Relaxed crystal structures

Sc3Be2Si4 (P-62m), relaxed in r2SCAN:
{"group": "P-62m", "cell": {"a": 6.573, "c": 3.726}, "sites": [["Sc", "3f", 0.6668, 0, 0], ["Si", "3g", 0.3475, 0, 0.5], ["Si", "1b", 0, 0, 0.5], ["Be", "2d", "1/3", "2/3", 0.5]]}

Sc3BeSi5 (P-62m), relaxed in r2SCAN:
{"group": "P-62m", "cell": {"a": 6.733, "c": 3.667}, "sites": [["Sc", "3f", 0.6636, 0, 0], ["Si", "3g", 0.3175, 0, 0.5], ["Be", "1b", 0, 0, 0.5], ["Si", "2d", "1/3", "2/3", 0.5]]}

Sc6Be5Si7 (P-62m), no spin, relaxed in r2SCAN:
{"group": "P-62m", "cell": {"a": 6.547, "c": 7.403}, "sites": [["Sc", "6i", 0.6675, 0, 0.2469], ["Be", "3f", 0.3334, 0, 0], ["Si", "1a", 0, 0, 0], ["Si", "2c", "1/3", "2/3", 0], ["Si", "3g", 0.3487, 0, 0.5], ["Si", "1b", 0, 0, 0.5], ["Be", "2d", "1/3", "2/3", 0.5]]}

Sc2TiBe3Si3 (P-62m), relaxed in r2SCAN:
{"group": "P-62m", "cell": {"a": 6.45, "c": 3.547}, "sites": [["Ti", "1a", 0, 0, 0], ["Sc", "2c", "1/3", "2/3", 0], ["Si", "3g", 0.3255, 0, 0.5], ["Be", "3g", 0.6661, 0, 0.5]]}

Sc6Be3Si8 (P-62m), relaxed in r2SCAN:
{"group": "P-62m", "cell": {"a": 6.465, "c": 7.517}, "sites": [["Sc", "6i", 0.6546, 0, 0.2474], ["Be", "3f", 0.33, 0, 0], ["Si", "1a", 0, 0, 0], ["Si", "2c", "1/3", "2/3", 0], ["Si", "3g", 0.2726, 0, 0.5], ["Si", "2d", "1/3", "2/3", 0.5]]}
